Relaxed surfaces of TaBW2 (Pmmn)

Miller indices refer to the conventional cell with roughly a = 3.2 Å, b = 3.2 Å, c = 21.2 Å. A slab's termination, or an adsorbate's site, needn't be the most stable one. Unless it was free, the lattice is the bulk crystal's, which may come from another functional.

A (001) slab (4 B, 4 Ta and 8 W atoms), relaxed in r2SCAN:
16
Lattice="3.1673 0 0 0 3.2213 0 0 0 34.3757" pbc="T T F"
Ta 2.375 2.416 7.47
B 0.792 0.805 8.209
B 2.375 0.805 9.198
Ta 0.792 2.416 9.999
W 2.375 0.805 11.718
W 0.792 2.416 13.234
W 2.375 0.805 14.835
W 0.792 2.416 16.389
W 2.375 0.805 17.986
W 0.792 2.416 19.541
W 2.375 0.805 21.142
W 0.792 2.416 22.657
Ta 2.375 0.805 24.377
B 0.792 2.416 25.178
B 2.375 2.416 26.166
Ta 0.792 0.805 26.905

A (111) slab (20 B, 20 Ta and 40 W atoms), relaxed in r2SCAN:
80
Lattice="4.5176 0 0 2.2206 21.4111 0 0 0 25.5618" pbc="T T F"
B 3.288 3.249 7.552
Ta 1.012 3.95 7.677
W 3.311 5.621 7.796
W 1.075 7.113 8.004
B 2.158 20.231 8.124
B 2.209 1.948 8.166
W 3.355 8.685 8.179
Ta 4.397 20.877 8.211
W 1.104 10.217 8.33
Ta 4.453 1.313 8.417
W 3.371 11.811 8.477
W 5.627 13.361 8.621
B 5.613 18.933 8.748
W 3.369 14.975 8.757
W 5.612 16.488 8.852
Ta 3.346 18.243 9.005
B 1.037 2.925 9.776
Ta 3.318 3.678 9.864
W 1.068 5.357 9.996
W 3.348 6.88 10.171
W 1.101 8.461 10.33
B 4.438 19.926 10.342
Ta 2.185 20.649 10.421
W 3.37 10.024 10.484
Ta 2.219 1.037 10.61
W 5.635 11.608 10.624
B 4.478 1.76 10.718
W 3.379 13.171 10.769
W 5.638 14.765 10.897
W 3.373 16.291 11.038
Ta 5.623 17.992 11.201
B 3.364 18.767 11.297
B 3.359 2.656 12.01
Ta 1.103 3.423 12.1
W 3.369 5.11 12.263
W 1.114 6.635 12.424
W 3.379 8.229 12.56
B 2.241 19.664 12.587
W 1.127 9.788 12.709
Ta 4.493 20.4 12.671
Ta 4.542 0.773 12.89
W 3.39 11.384 12.853
B 2.276 1.509 12.975
W 5.656 12.944 13.002
W 3.403 14.538 13.138
W 5.666 16.063 13.299
Ta 3.415 17.75 13.461
B 5.676 18.517 13.551
B 1.153 2.406 14.265
Ta 3.412 3.181 14.361
W 1.144 4.882 14.523
W 3.397 6.408 14.665
W 1.139 8.002 14.793
B 4.557 19.413 14.844
W 3.401 9.565 14.938
Ta 2.299 20.136 14.951
Ta 2.332 0.524 15.141
W 5.665 11.149 15.078
B 4.597 1.247 15.219
W 3.416 12.712 15.231
W 5.687 14.293 15.391
W 3.449 15.816 15.565
Ta 5.717 17.495 15.698
B 3.48 18.248 15.786
Ta 1.171 2.93 16.557
W 3.423 4.685 16.71
B 3.422 2.24 16.814
W 1.148 6.197 16.804
W 3.408 7.811 16.94
W 1.147 9.361 17.084
Ta 4.582 19.86 17.145
W 3.413 10.956 17.232
Ta 0.12 0.296 17.351
B 2.36 0.942 17.438
W 5.68 12.488 17.383
B 2.308 19.225 17.396
W 3.443 14.06 17.558
W 5.724 15.552 17.766
Ta 3.505 17.222 17.885
B 5.747 17.924 18.01

A (110) slab (20 B, 20 Ta and 40 W atoms), relaxed in r2SCAN with the first 32 atoms held:
80
Lattice="4.5176 0 0 0 21.2917 0 0 0 25.0631" pbc="T T F"
B 1.168 2.69 10.838
Ta 3.426 3.464 10.838
W 1.168 5.174 10.838
W 3.426 6.694 10.838
W 1.168 8.291 10.838
W 3.426 9.848 10.838
W 1.168 11.443 10.838
W 3.426 13.001 10.838
W 1.168 14.597 10.838
W 3.426 16.117 10.838
Ta 1.168 17.828 10.838
B 3.426 18.602 10.838
Ta 2.316 0.908 11.967
B 0.057 1.656 11.967
B 2.316 19.635 11.967
Ta 0.057 20.384 11.967
B 3.465 2.69 13.096
Ta 1.206 3.464 13.096
W 3.465 5.174 13.096
W 1.206 6.694 13.096
W 3.465 8.291 13.096
W 1.206 9.848 13.096
W 3.465 11.443 13.096
W 1.206 13.001 13.096
W 3.465 14.597 13.096
W 1.206 16.117 13.096
Ta 3.465 17.828 13.096
B 1.206 18.602 13.096
Ta 0.095 0.908 14.225
B 2.354 1.656 14.225
B 0.095 19.635 14.225
Ta 2.354 20.384 14.225
Ta 2.185 0.896 7.521
B 4.467 1.561 7.493
B 2.208 19.731 7.493
Ta 4.444 20.395 7.521
B 3.386 2.747 8.346
B 1.127 18.545 8.346
Ta 1.127 3.459 8.608
W 3.398 5.194 8.631
W 1.14 16.098 8.631
Ta 3.386 17.833 8.608
W 1.156 6.694 8.677
W 3.413 8.302 8.679
W 1.164 9.846 8.679
W 3.423 11.446 8.679
W 1.154 12.99 8.679
W 3.414 14.597 8.677
Ta 4.515 0.9 9.733
B 2.253 1.645 9.72
B 4.511 19.646 9.72
Ta 2.256 20.392 9.733
B 1.262 2.68 15.333
Ta 3.512 3.463 15.318
W 1.226 8.284 15.342
W 3.479 9.855 15.338
W 1.22 11.437 15.338
W 3.484 13.008 15.342
Ta 1.253 17.829 15.318
B 3.521 18.612 15.333
W 1.247 5.153 15.371
W 3.49 6.695 15.352
W 1.231 14.597 15.352
W 3.505 16.139 15.371
Ta 2.393 0.946 16.482
Ta 0.134 20.346 16.482
B 0.12 1.581 16.737
B 2.379 19.711 16.737
Ta 1.311 3.498 17.517
W 1.246 6.7 17.523
W 3.486 8.289 17.499
W 1.227 9.843 17.501
W 3.486 11.448 17.501
W 1.227 13.003 17.499
W 3.505 14.592 17.523
Ta 3.57 17.793 17.517
B 3.549 2.778 17.558
W 3.525 5.184 17.576
W 1.267 16.108 17.576
B 1.29 18.514 17.558

A (107) slab (20 B, 20 Ta and 40 W atoms), relaxed in r2SCAN:
80
Lattice="3.1673 0 0 0 31.0127 0 0 0 24.6551" pbc="T T F"
B 2.375 12.833 7.386
Ta 2.375 10.365 7.623
Ta 2.375 17.063 7.728
B 2.375 19.466 7.66
W 0.792 8.035 7.752
B 0.792 12.148 7.79
Ta 0.792 14.545 7.834
W 2.375 5.881 7.87
W 0.792 3.635 7.999
B 0.792 18.774 8.04
W 2.375 1.415 8.076
W 2.375 23.599 8.147
Ta 0.792 21.204 8.177
W 0.792 25.746 8.232
W 2.375 27.991 8.219
W 0.792 30.208 8.16
B 2.375 15.241 9.468
Ta 2.375 12.81 9.733
W 0.792 10.46 9.826
B 2.375 21.787 9.838
W 2.375 8.222 9.914
W 0.792 5.98 10.048
Ta 2.375 19.38 9.973
W 2.375 3.746 10.144
Ta 0.792 16.928 10.073
B 0.792 14.516 10.215
W 0.792 1.495 10.252
W 2.375 30.283 10.325
Ta 0.792 23.475 10.44
W 2.375 25.816 10.387
W 0.792 28.035 10.402
B 0.792 21.049 10.551
B 2.375 17.576 11.773
Ta 2.375 15.157 11.92
W 0.792 12.807 12.031
W 2.375 10.577 12.061
W 0.792 8.329 12.167
B 2.375 24.096 12.159
W 2.375 6.093 12.273
Ta 2.375 21.688 12.25
W 0.792 3.84 12.383
Ta 0.792 19.258 12.405
W 2.375 1.605 12.488
B 0.792 16.85 12.497
W 2.375 28.14 12.624
W 0.792 30.369 12.594
Ta 0.792 25.789 12.736
B 0.792 23.371 12.882
B 2.375 19.897 14.104
Ta 2.375 17.471 14.215
W 0.792 10.663 14.33
W 2.375 12.911 14.253
W 0.792 15.13 14.268
W 2.375 8.438 14.404
B 2.375 26.431 14.44
W 0.792 6.188 14.511
W 2.375 3.954 14.607
Ta 2.375 24.018 14.583
W 0.792 1.712 14.741
Ta 0.792 21.566 14.682
B 0.792 19.159 14.817
W 2.375 30.486 14.829
Ta 0.792 28.136 14.922
B 0.792 25.705 15.187
W 0.792 12.955 16.436
W 2.375 15.201 16.423
W 2.375 10.738 16.495
W 0.792 17.348 16.508
Ta 2.375 19.742 16.479
W 0.792 8.519 16.579
B 2.375 22.172 16.615
W 2.375 6.299 16.656
W 0.792 4.053 16.785
Ta 2.375 26.401 16.821
W 2.375 1.898 16.904
Ta 0.792 23.883 16.927
B 2.375 28.798 16.865
B 0.792 21.48 16.995
Ta 0.792 30.581 17.032
B 0.792 28.113 17.269

A (112) slab (20 B, 20 Ta and 40 W atoms), relaxed in r2SCAN:
80
Lattice="4.5176 0 0 -0.0763 21.7655 0 0 0 25.6155" pbc="T T F"
W 1.092 12.706 7.688
B 3.285 3.631 7.939
W 3.338 14.147 7.94
Ta 1.005 4.331 8.125
B 4.375 20.95 8.072
W 1.075 15.721 8.2
Ta 2.1 21.577 8.216
B 2.2 2.291 8.436
W 3.303 5.985 8.423
W 3.318 17.169 8.433
Ta 4.444 1.629 8.607
B 3.317 19.601 8.583
W 1.073 7.466 8.791
Ta 1.047 18.888 8.76
W 3.346 9.008 9.11
W 1.094 10.555 9.38
W 3.346 12.086 9.626
W 1.091 13.664 9.992
B 1.035 3.097 10.114
Ta 3.313 3.837 10.278
W 3.347 15.229 10.298
B 2.144 20.423 10.251
Ta 4.406 21.13 10.398
W 1.062 5.497 10.575
W 1.081 16.741 10.594
Ta 2.215 1.133 10.76
B 4.475 1.842 10.938
W 3.34 6.992 10.904
Ta 3.329 18.409 10.922
B 1.069 19.171 11.091
W 1.092 8.545 11.226
W 3.361 10.074 11.538
W 1.105 11.641 11.857
W 3.369 13.184 12.171
B 3.356 2.603 12.308
Ta 1.099 3.356 12.474
W 1.116 14.765 12.508
B -0.053 19.933 12.457
Ta 2.199 20.656 12.613
W 3.363 5.025 12.795
W 3.375 16.272 12.821
Ta 0.022 0.641 13.002
W 1.104 6.531 13.108
Ta 1.122 17.941 13.142
B 2.274 1.363 13.158
B 3.382 18.694 13.307
W 3.369 8.112 13.445
W 1.116 9.656 13.758
W 3.377 11.223 14.077
W 1.128 12.752 14.389
B 1.152 2.126 14.524
Ta 3.409 2.887 14.693
W 3.398 14.305 14.711
B 2.263 19.455 14.677
Ta 0.006 20.164 14.855
W 1.14 4.555 15.022
W 1.158 15.8 15.04
Ta 2.332 0.167 15.217
W 3.391 6.068 15.318
Ta 3.425 17.46 15.337
B 0.077 0.874 15.364
B 1.185 18.2 15.501
W 1.129 7.633 15.623
W 3.392 9.211 15.989
W 1.126 10.742 16.235
W 3.392 12.289 16.505
W 1.148 13.831 16.824
Ta 1.174 2.409 16.855
B 3.421 1.696 17.033
Ta 2.294 19.667 17.009
W 3.421 4.127 17.182
W 3.436 15.312 17.192
B 0.021 19.006 17.179
W 1.145 5.575 17.416
Ta 0.045 21.486 17.4
B 2.363 0.347 17.543
Ta 1.215 16.966 17.49
W 3.4 7.15 17.676
B 3.453 17.666 17.677
W 1.129 8.59 17.928
